Relaxed structures from a DFT study of Sb on Ga's site in InGaAs2 (P-4m2); In and Ga in alternate (001) planes (the real alloy is mostly random)

They can include metastable forms, forms that only their symmetry keeps from distorting, and reference structures, such as a clean host or a free molecule. Many lattices were held, and may come from another functional. Learned potentials proposed many of the starting structures, and made any amorphous part.

A supercell with the defect (108 As, 53 Ga, 54 In and 1 Sb atoms, charge +2), relaxed in r2SCAN:
216
Lattice="12.459 -12.459 0 12.459 12.459 0 0 0 17.7673" pbc="T T T"
In 8.294 -8.295 -0.001
In 8.318 -0.007 -0.001
In 20.753 -0.007 -0.001
In 8.317 4.164 -0.001
As 12.341 -10.383 1.512
As 4.27 2.076 1.512
As 8.301 -6.223 1.607
As 12.445 -6.208 1.605
As 16.626 -6.208 1.604
As 4.168 -2.095 1.602
As 8.312 -2.078 1.607
As 12.459 -2.067 1.609
As 16.612 -2.067 1.609
As 20.759 -2.078 1.607
As 8.316 2.079 1.599
As 12.46 2.079 1.608
As 16.61 2.079 1.608
As 20.754 2.079 1.599
As 8.311 6.236 1.607
As 12.459 6.225 1.609
As 16.612 6.224 1.609
As 12.444 10.363 1.602
Ga 14.536 -6.151 2.901
Ga 14.535 10.302 2.897
Sb 14.535 -10.378 2.965
Ga 10.366 -6.214 2.962
Ga 6.247 -2.096 2.961
Ga 10.386 -2.075 2.961
Ga 14.535 -2.065 2.955
Ga 18.685 -2.075 2.961
Ga 6.305 2.074 3.022
Ga 10.394 2.074 2.966
Ga 14.535 2.074 2.959
Ga 18.677 2.074 2.966
Ga 22.765 2.074 3.022
Ga 6.246 6.245 2.962
Ga 10.386 6.223 2.961
Ga 14.535 6.214 2.954
Ga 18.685 6.223 2.961
Ga 10.365 10.363 2.961
As 10.365 -8.294 4.319
As 6.233 -4.161 4.316
As 10.378 -4.148 4.317
As 14.535 -4.14 4.327
As 18.693 -4.148 4.316
As 6.247 -0.016 4.32
As 10.388 -0.002 4.314
As 14.535 0.002 4.317
As 18.683 -0.002 4.314
As 22.824 -0.016 4.32
As 14.535 4.15 4.316
As 6.247 4.165 4.319
As 10.388 4.151 4.314
As 18.683 4.151 4.314
As 10.379 8.298 4.316
As 14.535 8.294 4.323
As 14.535 -8.18 4.416
As 2.076 -0.122 4.405
In 4.162 -4.162 5.923
In 20.765 -4.15 5.929
In 8.305 -4.15 5.929
In 12.449 -4.136 5.925
In 16.622 -4.136 5.925
In 8.33 0 5.938
In 12.462 0.007 5.926
In 16.608 0.007 5.926
In 20.741 0.001 5.938
In 8.33 4.158 5.938
In 12.462 4.153 5.926
In 16.608 4.153 5.926
In 20.741 4.158 5.938
In 12.45 8.297 5.923
In 12.38 -8.305 5.984
In 4.229 0.008 5.981
In 24.841 0.008 5.981
In 4.232 4.154 5.984
As 8.303 -6.223 7.535
As 12.46 -6.206 7.542
As 16.61 -6.206 7.542
As 4.151 -2.091 7.538
As 8.308 -2.077 7.535
As 12.459 -2.068 7.534
As 16.612 -2.068 7.534
As 20.763 -2.077 7.535
As 8.311 2.079 7.536
As 12.46 2.08 7.533
As 16.611 2.08 7.533
As 20.759 2.079 7.536
As 8.309 6.236 7.535
As 12.46 6.229 7.533
As 16.611 6.229 7.533
As 12.46 10.368 7.538
As 12.456 -10.379 7.567
As 4.156 2.08 7.567
Ga 10.372 -6.228 8.892
Ga 14.535 -6.229 8.898
Ga 6.238 -2.082 8.891
Ga 10.385 -2.077 8.888
Ga 14.535 -2.075 8.886
Ga 18.686 -2.077 8.888
Ga 22.833 -2.082 8.891
Ga 2.076 2.075 8.915
Ga 6.252 2.074 8.906
Ga 10.39 2.074 8.889
Ga 14.536 2.074 8.886
Ga 18.68 2.074 8.889
Ga 22.818 2.074 8.906
Ga 6.239 6.231 8.892
Ga 10.386 6.225 8.887
Ga 14.536 6.224 8.884
Ga 18.685 6.225 8.887
Ga 14.535 10.379 8.895
As 10.376 -8.303 10.242
As 14.536 -8.303 10.248
As 6.23 -4.157 10.236
As 10.382 -4.151 10.239
As 14.536 -4.151 10.24
As 18.689 -4.151 10.239
As 2.076 -0.006 10.246
As 6.235 -0.006 10.242
As 10.385 -0.001 10.238
As 14.535 -0.001 10.237
As 18.686 -0.001 10.239
As 22.836 -0.006 10.242
As 6.236 4.156 10.243
As 10.385 4.151 10.238
As 14.536 4.151 10.236
As 18.685 4.151 10.238
As 10.382 8.302 10.237
As 14.535 8.302 10.236
In 12.453 -8.297 11.845
In 16.618 -8.297 11.846
In 8.305 -4.151 11.845
In 12.458 -4.143 11.844
In 16.614 -4.142 11.844
In 4.158 -0.004 11.844
In 8.312 0.001 11.847
In 12.461 0.005 11.845
In 16.61 0.005 11.845
In 20.759 0.002 11.848
In 8.313 4.157 11.848
In 12.461 4.152 11.844
In 16.61 4.153 11.845
In 20.757 4.157 11.848
In 8.307 8.308 11.845
In 12.458 8.3 11.841
In 16.613 8.3 11.841
In 12.453 12.455 11.845
As 12.456 -10.38 13.443
As 12.455 -6.221 13.449
As 16.616 -6.221 13.449
As 4.158 -2.081 13.447
As 4.157 2.079 13.444
As 12.454 10.377 13.447
As 8.304 -6.226 13.453
As 8.308 -2.074 13.454
As 12.459 -2.07 13.454
As 16.612 -2.07 13.454
As 20.763 -2.074 13.454
As 8.308 2.079 13.453
As 12.459 2.079 13.454
As 16.612 2.079 13.454
As 20.763 2.079 13.454
As 8.308 6.233 13.454
As 12.458 6.228 13.452
As 16.612 6.228 13.453
Ga 10.379 -6.224 14.799
Ga 14.536 -6.209 14.784
Ga 18.692 -6.224 14.799
Ga 6.231 -2.089 14.798
Ga 10.384 -2.077 14.803
Ga 14.535 -2.071 14.801
Ga 18.687 -2.076 14.803
Ga 2.076 2.074 14.775
Ga 6.23 2.074 14.794
Ga 10.384 2.073 14.804
Ga 14.535 2.073 14.803
Ga 18.687 2.073 14.804
Ga 22.841 2.074 14.794
Ga 10.384 6.222 14.801
Ga 14.535 6.217 14.799
Ga 18.687 6.222 14.801
Ga 10.38 10.369 14.798
Ga 14.535 10.354 14.782
As 14.536 -8.304 16.123
As 2.076 -0.008 16.122
As 10.366 -8.31 16.152
As 6.234 -4.159 16.155
As 10.379 -4.153 16.156
As 18.692 -4.152 16.156
As 14.535 -4.149 16.155
As 6.246 -0.001 16.152
As 10.386 -0.001 16.157
As 14.535 0 16.157
As 18.685 -0.001 16.157
As 22.825 -0.001 16.152
As 6.246 4.149 16.152
As 10.386 4.15 16.157
As 14.535 4.148 16.157
As 18.685 4.15 16.157
As 10.378 8.3 16.155
As 14.535 8.296 16.153
In 12.464 -8.226 17.709
In 16.607 -8.226 17.71
In 4.146 -0.078 17.708
In 12.465 12.381 17.708
In 8.306 -4.151 17.761
In 12.457 -4.126 17.752
In 16.614 -4.125 17.752
In 12.462 0.007 17.763
In 16.609 0.007 17.763
In 12.461 4.15 17.763
In 16.609 4.15 17.762
In 8.306 8.308 17.761
In 12.456 8.281 17.75
In 16.614 8.281 17.75
